Relaxed structures from a DFT study of a neutral P atom on Si's site in clean Si(001)-2×1, with its top layer of Sb

They can include metastable forms and reference structures, such as a clean host or a free molecule. Learned potentials proposed many of the starting structures, and made any amorphous part.

A slab (H32PSb16Si207), relaxed in r2SCAN+rVV10 with the first 64 atoms held:
256
Lattice="15.3748 0 0 0 15.3748 0 0 0 32.5" pbc="T T F"
H 1.133 1.922 6
H 2.711 1.922 6
H 4.977 1.922 6
H 6.554 1.922 6
H 8.82 1.922 6
H 10.398 1.922 6
H 12.664 1.922 6
H 14.242 1.922 6
H 1.133 5.766 6
H 2.711 5.766 6
H 4.977 5.766 6
H 6.554 5.766 6
H 8.82 5.766 6
H 10.398 5.766 6
H 12.664 5.766 6
H 14.242 5.766 6
H 1.133 9.609 6
H 2.711 9.609 6
H 4.977 9.609 6
H 6.554 9.609 6
H 8.82 9.609 6
H 10.398 9.609 6
H 12.664 9.609 6
H 14.242 9.609 6
H 1.133 13.453 6
H 2.711 13.453 6
H 4.977 13.453 6
H 6.554 13.453 6
H 8.82 13.453 6
H 10.398 13.453 6
H 12.664 13.453 6
H 14.242 13.453 6
Si 0 1.922 6.968
Si 3.844 1.922 6.968
Si 7.687 1.922 6.968
Si 11.531 1.922 6.968
Si 0 5.766 6.968
Si 3.844 5.766 6.968
Si 7.687 5.766 6.968
Si 11.531 5.766 6.968
Si 0 9.609 6.968
Si 3.844 9.609 6.968
Si 7.687 9.609 6.968
Si 11.531 9.609 6.968
Si 0 13.453 6.968
Si 3.844 13.453 6.968
Si 7.687 13.453 6.968
Si 11.531 13.453 6.968
Si 0 0 8.327
Si 3.844 0 8.327
Si 7.687 0 8.327
Si 11.531 0 8.327
Si 0 3.844 8.327
Si 3.844 3.844 8.327
Si 7.687 3.844 8.327
Si 11.531 3.844 8.327
Si 0 7.687 8.327
Si 3.844 7.687 8.327
Si 7.687 7.687 8.327
Si 11.531 7.687 8.327
Si 0 11.531 8.327
Si 3.844 11.531 8.327
Si 7.687 11.531 8.327
Si 11.531 11.531 8.327
Si 1.921 0 9.682
Si 5.766 0 9.687
Si 9.61 0 9.682
Si 13.453 0 9.689
Si 1.922 3.844 9.681
Si 5.766 3.843 9.687
Si 9.61 3.843 9.681
Si 13.453 3.844 9.687
Si 1.922 7.688 9.681
Si 5.766 7.687 9.687
Si 9.609 7.687 9.681
Si 13.453 7.687 9.687
Si 1.922 11.532 9.681
Si 5.765 11.531 9.687
Si 9.609 11.531 9.681
Si 13.453 11.531 9.687
Si 1.921 1.922 11.038
Si 5.766 1.922 11.048
Si 9.61 1.922 11.038
Si 1.921 5.766 11.037
Si 5.766 5.765 11.047
Si 9.61 5.765 11.037
Si 13.453 5.766 11.049
Si 1.921 9.61 11.037
Si 5.765 9.609 11.047
Si 9.61 9.609 11.037
Si 13.453 9.609 11.049
Si 1.921 13.453 11.038
Si 5.765 13.453 11.048
Si 9.61 13.452 11.038
Si 13.454 1.924 11.05
Si 13.452 13.451 11.05
Si 0.007 1.926 12.405
Si 3.837 1.921 12.4
Si 7.695 1.922 12.401
Si 11.525 1.922 12.403
Si 0.007 5.767 12.402
Si 3.837 5.765 12.399
Si 7.694 5.765 12.4
Si 11.525 5.764 12.402
Si 0.006 9.61 12.402
Si 3.837 9.61 12.4
Si 7.693 9.61 12.399
Si 11.524 9.608 12.402
Si 11.524 13.449 12.405
Si 0.006 13.453 12.403
Si 3.836 13.453 12.4
Si 7.694 13.454 12.4
Si 0.008 0.001 13.76
Si 3.833 0 13.76
Si 7.698 0 13.76
Si 11.523 -0.001 13.76
Si 0.012 3.849 13.766
Si 3.833 3.843 13.759
Si 7.7 3.844 13.76
Si 11.521 3.845 13.763
Si 0.009 7.689 13.761
Si 3.833 7.687 13.757
Si 7.698 7.687 13.757
Si 11.522 7.686 13.761
Si 0.01 11.53 13.763
Si 3.831 11.53 13.759
Si 7.698 11.531 13.759
Si 11.519 11.526 13.766
Si 1.92 0.001 15.138
Si 5.766 0 15.097
Si 9.611 -0.001 15.138
Si 13.453 0 15.101
Si 1.928 3.849 15.147
Si 5.766 3.839 15.094
Si 9.608 3.845 15.145
Si 13.453 3.844 15.102
Si 1.922 7.689 15.14
Si 5.765 7.687 15.094
Si 9.608 7.686 15.14
Si 13.453 7.687 15.102
Si 1.923 11.53 15.145
Si 5.764 11.536 15.094
Si 9.604 11.526 15.147
Si 13.452 11.531 15.102
Si 5.766 1.921 16.448
Si 5.766 5.763 16.439
Si 5.765 9.612 16.438
Si 5.765 13.454 16.448
Si 1.919 1.922 16.507
Si 9.614 1.919 16.506
Si 13.453 1.922 16.452
Si 1.924 5.777 16.517
Si 9.611 5.772 16.513
Si 13.453 5.766 16.452
Si 1.92 9.603 16.513
Si 9.607 9.598 16.517
Si 13.452 9.609 16.452
Si 1.917 13.455 16.506
Si 9.612 13.452 16.507
Si 13.453 13.453 16.452
Si 3.873 1.92 17.831
Si 7.661 1.915 17.83
Si 11.564 1.92 17.841
Si 15.344 1.92 17.84
Si 7.645 5.748 17.835
Si 3.89 5.761 17.842
Si 11.563 5.765 17.842
Si 15.344 5.762 17.842
Si 3.886 9.625 17.835
Si 7.64 9.615 17.842
Si 11.562 9.611 17.842
Si 15.343 9.611 17.842
Si 3.87 13.461 17.83
Si 7.658 13.454 17.832
Si 11.562 13.456 17.84
Si 15.342 13.453 17.841
Si 3.883 0.004 19.196
Si 11.578 0.001 19.205
Si 15.328 -0.001 19.203
Si 3.881 3.838 19.196
Si 7.653 3.832 19.195
Si 11.577 3.842 19.201
Si 15.33 3.841 19.202
Si 3.889 7.698 19.192
Si 7.643 7.677 19.189
Si 11.57 7.689 19.197
Si 15.336 7.686 19.195
Si 3.877 11.542 19.194
Si 7.65 11.536 19.198
Si 11.575 11.534 19.2
Si 15.328 11.533 19.202
Si 7.649 15.371 19.194
Si 1.92 0.001 20.468
Si 1.921 3.84 20.472
Si 9.614 3.837 20.472
Si 1.926 7.691 20.481
Si 9.603 7.683 20.481
Si 1.919 11.538 20.472
Si 9.612 11.534 20.472
Si 9.609 15.373 20.469
Si 5.767 0 20.626
Si 5.768 3.847 20.62
Si 13.453 3.841 20.648
P 5.767 7.687 20.615
Si 5.761 11.528 20.62
Si 13.451 11.534 20.648
Si 13.454 0 20.653
Si 13.454 7.688 20.653
Si 1.922 1.919 21.798
Si 9.611 1.916 21.798
Si 1.915 5.764 21.791
Si 9.619 5.758 21.794
Si 1.911 9.615 21.794
Si 9.615 9.61 21.791
Si 1.919 13.458 21.798
Si 9.608 13.455 21.798
Si 5.767 1.924 22.029
Si 13.454 1.924 22.047
Si 5.773 5.781 22.009
Si 13.456 5.762 22.043
Si 5.757 9.594 22.01
Si 13.45 9.613 22.043
Si 5.765 13.451 22.028
Si 13.453 13.451 22.047
Si 3.736 5.798 23.236
Si 7.804 5.788 23.242
Si 3.726 9.582 23.243
Si 7.796 9.582 23.236
Si 0.117 1.928 23.268
Si 3.739 1.912 23.251
Si 7.794 1.918 23.253
Si 11.416 1.916 23.268
Si 0.115 5.769 23.267
Si 11.421 5.762 23.268
Si 0.109 9.615 23.269
Si 11.415 9.602 23.267
Si 0.115 13.456 23.268
Si 3.737 13.461 23.252
Si 7.791 13.458 23.251
Si 11.414 13.45 23.267
Sb 8.118 0 24.946
Sb 11.056 3.84 24.946
Sb 0.499 3.851 24.948
Sb 3.459 3.856 24.913
Sb 8.095 3.851 24.926
Sb 8.123 7.686 24.949
Sb 0.488 11.534 24.948
Sb 3.448 11.524 24.921
Sb 8.084 11.519 24.918
Sb 11.045 11.524 24.943
Sb 0.449 0.004 24.951
Sb 3.402 0 24.951
Sb 0.444 7.691 24.95
Sb 3.397 7.688 24.955
Sb 11.076 7.682 24.953
Sb 11.07 15.37 24.954

A slab (H32PSb16Si207), relaxed in r2SCAN+rVV10 with the first 64 atoms held:
256
Lattice="15.3748 0 0 0 15.3748 0 0 0 32.5" pbc="T T F"
H 1.133 1.922 6
H 2.711 1.922 6
H 4.977 1.922 6
H 6.554 1.922 6
H 8.82 1.922 6
H 10.398 1.922 6
H 12.664 1.922 6
H 14.242 1.922 6
H 1.133 5.766 6
H 2.711 5.766 6
H 4.977 5.766 6
H 6.554 5.766 6
H 8.82 5.766 6
H 10.398 5.766 6
H 12.664 5.766 6
H 14.242 5.766 6
H 1.133 9.609 6
H 2.711 9.609 6
H 4.977 9.609 6
H 6.554 9.609 6
H 8.82 9.609 6
H 10.398 9.609 6
H 12.664 9.609 6
H 14.242 9.609 6
H 1.133 13.453 6
H 2.711 13.453 6
H 4.977 13.453 6
H 6.554 13.453 6
H 8.82 13.453 6
H 10.398 13.453 6
H 12.664 13.453 6
H 14.242 13.453 6
Si 0 1.922 6.968
Si 3.844 1.922 6.968
Si 7.687 1.922 6.968
Si 11.531 1.922 6.968
Si 0 5.766 6.968
Si 3.844 5.766 6.968
Si 7.687 5.766 6.968
Si 11.531 5.766 6.968
Si 0 9.609 6.968
Si 3.844 9.609 6.968
Si 7.687 9.609 6.968
Si 11.531 9.609 6.968
Si 0 13.453 6.968
Si 3.844 13.453 6.968
Si 7.687 13.453 6.968
Si 11.531 13.453 6.968
Si 0 0 8.327
Si 3.844 0 8.327
Si 7.687 0 8.327
Si 11.531 0 8.327
Si 0 3.844 8.327
Si 3.844 3.844 8.327
Si 7.687 3.844 8.327
Si 11.531 3.844 8.327
Si 0 7.687 8.327
Si 3.844 7.687 8.327
Si 7.687 7.687 8.327
Si 11.531 7.687 8.327
Si 0 11.531 8.327
Si 3.844 11.531 8.327
Si 7.687 11.531 8.327
Si 11.531 11.531 8.327
Si 1.922 0 9.685
Si 5.765 0 9.687
Si 9.609 0 9.682
Si 13.453 0 9.687
Si 1.922 3.844 9.682
Si 5.766 3.844 9.687
Si 9.609 3.843 9.681
Si 13.453 3.843 9.687
Si 1.922 7.687 9.682
Si 5.766 7.688 9.686
Si 9.609 7.687 9.681
Si 13.453 7.687 9.687
Si 1.922 11.531 9.682
Si 5.765 11.532 9.687
Si 9.609 11.532 9.681
Si 13.453 11.531 9.687
Si 1.922 1.924 11.042
Si 5.765 1.922 11.048
Si 9.61 1.922 11.038
Si 13.454 1.921 11.047
Si 1.922 5.766 11.039
Si 5.765 5.766 11.047
Si 9.61 5.765 11.037
Si 13.454 5.765 11.047
Si 1.922 9.609 11.039
Si 5.765 9.609 11.047
Si 9.609 9.609 11.037
Si 13.453 9.609 11.047
Si 1.921 13.451 11.042
Si 5.764 13.453 11.047
Si 9.609 13.453 11.038
Si 13.453 13.452 11.048
Si 0.005 1.924 12.404
Si 3.84 1.924 12.405
Si 7.693 1.923 12.401
Si 11.527 1.921 12.4
Si 0.005 5.766 12.402
Si 3.839 5.766 12.402
Si 7.694 5.766 12.399
Si 11.526 5.764 12.399
Si 0.005 9.609 12.402
Si 3.839 9.609 12.402
Si 7.693 9.611 12.399
Si 11.525 9.609 12.399
Si 0.004 13.45 12.405
Si 3.839 13.451 12.404
Si 7.692 13.454 12.4
Si 11.525 13.452 12.401
Si 0.009 0 13.761
Si 3.834 0 13.76
Si 7.696 0.001 13.76
Si 11.523 -0.001 13.76
Si 0.007 3.847 13.764
Si 3.839 3.848 13.766
Si 7.697 3.845 13.759
Si 11.524 3.843 13.759
Si 0.009 7.688 13.761
Si 3.835 7.687 13.761
Si 7.696 7.688 13.757
Si 11.523 7.686 13.757
Si 0.005 11.527 13.766
Si 3.836 11.528 13.764
Si 7.694 11.532 13.759
Si 11.522 11.53 13.759
Si 1.922 0 15.139
Si 5.765 0 15.1
Si 9.609 0 15.137
Si 13.453 -0.001 15.1
Si 1.922 3.844 15.14
Si 5.773 3.849 15.109
Si 9.611 3.839 15.134
Si 13.449 3.847 15.107
Si 1.922 7.687 15.139
Si 5.768 7.688 15.1
Si 9.609 7.687 15.134
Si 13.451 7.687 15.1
Si 1.921 11.531 15.14
Si 5.769 11.527 15.107
Si 9.607 11.536 15.134
Si 13.445 11.525 15.109
Si 1.922 1.923 16.505
Si 5.765 1.922 16.451
Si 9.61 1.921 16.505
Si 13.455 1.921 16.45
Si 1.922 5.766 16.505
Si 5.77 5.777 16.462
Si 9.611 5.763 16.495
Si 13.452 5.774 16.459
Si 1.921 9.609 16.505
Si 5.767 9.6 16.459
Si 9.608 9.612 16.495
Si 13.449 9.598 16.462
Si 1.922 13.452 16.505
Si 5.763 13.454 16.45
Si 9.609 13.454 16.505
Si 13.454 13.452 16.451
Si 3.873 1.923 17.836
Si 7.658 1.917 17.834
Si 11.562 1.919 17.833
Si 15.347 1.92 17.837
Si 3.873 5.765 17.839
Si 7.676 5.758 17.844
Si 11.547 5.757 17.841
Si 15.347 5.762 17.839
Si 3.871 9.613 17.839
Si 7.672 9.618 17.841
Si 11.542 9.616 17.844
Si 15.346 9.609 17.839
Si 3.872 13.455 17.837
Si 7.656 13.456 17.833
Si 11.56 13.457 17.834
Si 15.346 13.452 17.837
Si 3.883 0.001 19.196
Si 7.642 -0.001 19.197
Si 11.576 0 19.197
Si 15.336 -0.001 19.197
Si 3.883 3.844 19.198
Si 7.64 3.836 19.198
Si 11.582 3.838 19.198
Si 15.337 3.84 19.198
Si 3.888 7.688 19.191
Si 7.654 7.691 19.203
Si 11.564 7.684 19.203
Si 15.33 7.686 19.191
Si 3.882 11.535 19.198
Si 7.638 11.536 19.198
Si 11.58 11.539 19.199
Si 15.336 11.53 19.198
Si 1.922 0 20.472
Si 9.609 0 20.461
Si 1.923 3.842 20.475
Si 9.611 3.853 20.454
Si 1.922 7.687 20.478
P 9.609 7.687 20.47
Si 1.921 11.533 20.475
Si 9.608 11.522 20.454
Si 5.761 0 20.637
Si 13.457 0 20.637
Si 5.761 3.841 20.641
Si 13.459 3.839 20.642
Si 5.76 11.535 20.641
Si 13.458 11.534 20.642
Si 5.767 7.689 20.652
Si 13.451 7.686 20.652
Si 1.923 1.92 21.799
Si 9.61 1.926 21.794
Si 1.923 5.764 21.8
Si 9.614 5.781 21.79
Si 1.92 9.611 21.8
Si 9.606 9.594 21.79
Si 9.609 13.449 21.794
Si 1.921 13.455 21.799
Si 5.759 1.919 22.033
Si 13.462 1.918 22.034
Si 5.75 5.764 22.031
Si 13.469 5.762 22.032
Si 5.75 9.613 22.032
Si 13.469 9.611 22.031
Si 5.757 13.457 22.033
Si 13.46 13.456 22.033
Si 7.795 1.918 23.246
Si 11.424 1.914 23.247
Si 7.786 5.802 23.239
Si 11.436 5.793 23.243
Si 7.783 9.581 23.242
Si 11.433 9.574 23.239
Si 7.794 13.461 23.246
Si 11.423 13.456 23.247
Si 0.116 1.922 23.263
Si 3.73 1.918 23.263
Si 0.12 5.767 23.269
Si 3.727 5.765 23.268
Si 0.118 9.609 23.269
Si 3.725 9.608 23.268
Si 0.114 13.457 23.263
Si 3.728 13.452 23.263
Sb 0.449 0.002 24.95
Sb 8.137 0.002 24.94
Sb 0.45 3.842 24.949
Sb 3.399 3.839 24.949
Sb 8.137 3.864 24.898
Sb 11.08 3.857 24.902
Sb 0.443 11.536 24.949
Sb 3.392 11.533 24.95
Sb 8.137 11.518 24.902
Sb 11.08 11.51 24.899
Sb 3.398 15.373 24.949
Sb 11.084 15.373 24.94
Sb 0.449 7.688 24.953
Sb 3.397 7.687 24.953
Sb 8.135 7.69 24.954
Sb 11.086 7.684 24.953

A slab (H32PSb16Si207, net moment 0.1 μB), relaxed in r2SCAN+rVV10 with the first 64 atoms held:
256
Lattice="15.3748 0 0 0 15.3748 0 0 0 32.5" pbc="T T F"
H 1.133 1.922 6
H 2.711 1.922 6
H 4.977 1.922 6
H 6.554 1.922 6
H 8.82 1.922 6
H 10.398 1.922 6
H 12.664 1.922 6
H 14.242 1.922 6
H 1.133 5.766 6
H 2.711 5.766 6
H 4.977 5.766 6
H 6.554 5.766 6
H 8.82 5.766 6
H 10.398 5.766 6
H 12.664 5.766 6
H 14.242 5.766 6
H 1.133 9.609 6
H 2.711 9.609 6
H 4.977 9.609 6
H 6.554 9.609 6
H 8.82 9.609 6
H 10.398 9.609 6
H 12.664 9.609 6
H 14.242 9.609 6
H 1.133 13.453 6
H 2.711 13.453 6
H 4.977 13.453 6
H 6.554 13.453 6
H 8.82 13.453 6
H 10.398 13.453 6
H 12.664 13.453 6
H 14.242 13.453 6
Si 0 1.922 6.968
Si 3.844 1.922 6.968
Si 7.687 1.922 6.968
Si 11.531 1.922 6.968
Si 0 5.766 6.968
Si 3.844 5.766 6.968
Si 7.687 5.766 6.968
Si 11.531 5.766 6.968
Si 0 9.609 6.968
Si 3.844 9.609 6.968
Si 7.687 9.609 6.968
Si 11.531 9.609 6.968
Si 0 13.453 6.968
Si 3.844 13.453 6.968
Si 7.687 13.453 6.968
Si 11.531 13.453 6.968
Si 0 0 8.327
Si 3.844 0 8.327
Si 7.687 0 8.327
Si 11.531 0 8.327
Si 0 3.844 8.327
Si 3.844 3.844 8.327
Si 7.687 3.844 8.327
Si 11.531 3.844 8.327
Si 0 7.687 8.327
Si 3.844 7.687 8.327
Si 7.687 7.687 8.327
Si 11.531 7.687 8.327
Si 0 11.531 8.327
Si 3.844 11.531 8.327
Si 7.687 11.531 8.327
Si 11.531 11.531 8.327
Si 1.923 0.003 9.684
Si 5.765 0 9.687
Si 9.61 0 9.681
Si 13.452 0.001 9.688
Si 1.922 3.844 9.682
Si 5.766 3.844 9.686
Si 9.609 3.843 9.681
Si 13.452 3.843 9.687
Si 1.922 7.688 9.682
Si 5.766 7.688 9.686
Si 9.609 7.688 9.68
Si 13.452 7.687 9.687
Si 1.923 11.53 9.684
Si 5.765 11.532 9.687
Si 9.609 11.531 9.681
Si 13.452 11.529 9.689
Si 1.925 1.926 11.043
Si 5.765 1.922 11.046
Si 9.611 1.922 11.036
Si 1.921 5.766 11.038
Si 5.765 5.766 11.045
Si 9.61 5.765 11.035
Si 13.452 5.766 11.048
Si 1.923 9.607 11.042
Si 5.763 9.61 11.047
Si 9.609 9.609 11.036
Si 1.921 13.453 11.037
Si 5.765 13.454 11.047
Si 9.609 13.453 11.036
Si 13.453 13.453 11.047
Si 13.452 1.924 11.05
Si 13.45 9.606 11.052
Si 0.006 1.923 12.402
Si 3.844 1.927 12.408
Si 7.694 1.918 12.396
Si 11.522 1.923 12.405
Si 0.005 5.767 12.401
Si 3.839 5.766 12.401
Si 7.694 5.766 12.396
Si 11.522 5.765 12.401
Si 0.005 9.61 12.402
Si 3.841 9.606 12.408
Si 7.692 9.615 12.397
Si 11.519 9.605 12.407
Si 0.006 13.454 12.4
Si 3.836 13.454 12.399
Si 7.693 13.454 12.398
Si 11.525 13.452 12.399
Si 0.008 0.001 13.759
Si 3.833 0 13.76
Si 7.697 0 13.759
Si 0.009 3.846 13.76
Si 7.698 3.842 13.751
Si 3.839 3.855 13.771
Si 11.52 3.85 13.766
Si 0.007 7.688 13.76
Si 3.836 7.678 13.77
Si 7.695 7.691 13.751
Si 11.517 7.678 13.77
Si 0.008 11.532 13.759
Si 3.831 11.533 13.76
Si 7.696 11.533 13.759
Si 11.521 11.531 13.76
Si 11.523 15.373 13.759
Si 1.92 0 15.139
Si 13.453 0 15.099
Si 1.922 3.844 15.141
Si 5.783 3.84 15.108
Si 9.597 3.834 15.141
Si 13.452 3.843 15.101
Si 1.92 7.69 15.141
Si 5.78 7.696 15.106
Si 9.592 7.695 15.145
Si 13.451 7.689 15.103
Si 1.92 11.534 15.139
Si 5.763 11.537 15.095
Si 9.608 11.535 15.136
Si 13.452 11.532 15.099
Si 5.765 15.372 15.096
Si 9.61 15.37 15.135
Si 5.76 1.916 16.448
Si 13.454 1.921 16.449
Si 13.442 5.766 16.447
Si 5.758 9.617 16.447
Si 13.452 9.611 16.45
Si 13.452 13.454 16.45
Si 1.918 1.923 16.506
Si 9.614 1.915 16.503
Si 1.927 5.767 16.502
Si 5.772 5.77 16.459
Si 9.606 5.761 16.501
Si 1.917 9.612 16.506
Si 9.611 9.617 16.505
Si 1.919 13.454 16.506
Si 5.762 13.455 16.45
Si 9.61 13.452 16.507
Si 3.869 1.922 17.836
Si 7.658 1.931 17.819
Si 11.563 1.921 17.837
Si 15.343 1.922 17.839
P 7.659 5.767 17.834
Si 15.341 5.766 17.841
Si 3.868 9.614 17.837
Si 7.654 9.602 17.82
Si 11.562 9.613 17.838
Si 15.342 9.611 17.839
Si 3.87 13.456 17.836
Si 7.655 13.453 17.831
Si 11.561 13.455 17.836
Si 15.343 13.453 17.838
Si 3.877 5.771 17.854
Si 11.553 5.766 17.853
Si 3.883 0.002 19.197
Si 7.643 0.01 19.196
Si 11.574 0 19.198
Si 15.331 0 19.196
Si 3.877 3.844 19.197
Si 11.58 3.841 19.2
Si 15.331 3.843 19.198
Si 7.649 3.852 19.193
Si 3.875 7.696 19.2
Si 7.642 7.681 19.194
Si 11.579 7.693 19.2
Si 15.329 7.689 19.196
Si 3.88 11.536 19.196
Si 7.642 11.522 19.199
Si 11.573 11.535 19.198
Si 15.33 11.532 19.199
Si 1.919 0.002 20.469
Si 9.607 0.002 20.463
Si 1.917 3.847 20.474
Si 9.617 3.862 20.463
Si 1.913 7.69 20.474
Si 9.612 7.67 20.462
Si 1.918 11.533 20.47
Si 9.607 11.531 20.464
Si 5.764 0.004 20.633
Si 13.454 0.002 20.64
Si 13.455 3.845 20.646
Si 5.757 3.867 20.629
Si 5.755 7.675 20.633
Si 13.456 7.688 20.645
Si 5.76 11.532 20.634
Si 13.451 11.533 20.641
Si 1.919 1.924 21.795
Si 9.594 1.927 21.781
Si 1.918 5.769 21.798
Si 9.609 5.766 21.805
Si 1.915 9.613 21.796
Si 9.592 9.605 21.78
Si 1.92 13.456 21.793
Si 9.604 13.454 21.789
Si 5.772 1.931 22.015
Si 13.453 1.922 22.034
Si 5.759 5.77 22.041
Si 13.453 5.767 22.038
Si 5.768 9.608 22.02
Si 13.451 9.612 22.034
Si 5.763 13.456 22.025
Si 13.453 13.456 22.034
Si 3.737 1.929 23.246
Si 11.411 1.928 23.244
Si 3.733 9.602 23.249
Si 11.409 9.597 23.242
Si 7.793 13.455 23.249
Si 11.416 13.456 23.248
Si 0.11 1.927 23.26
Si 7.793 1.932 23.251
Si 0.109 5.768 23.264
Si 3.726 5.77 23.263
Si 7.793 5.768 23.261
Si 11.422 5.766 23.264
Si 0.107 9.615 23.262
Si 7.791 9.609 23.252
Si 0.112 13.457 23.259
Si 3.734 13.455 23.251
Sb 0.453 0.004 24.941
Sb 3.406 0.005 24.934
Sb 8.116 0.005 24.93
Sb 11.066 0.005 24.928
Sb 0.453 3.846 24.947
Sb 3.406 3.843 24.942
Sb 8.133 3.846 24.943
Sb 11.087 3.84 24.941
Sb 0.438 7.692 24.945
Sb 3.389 7.693 24.947
Sb 8.121 7.692 24.942
Sb 11.074 7.69 24.944
Sb 0.458 11.537 24.944
Sb 3.413 11.53 24.933
Sb 8.132 11.533 24.933
Sb 11.084 11.525 24.922
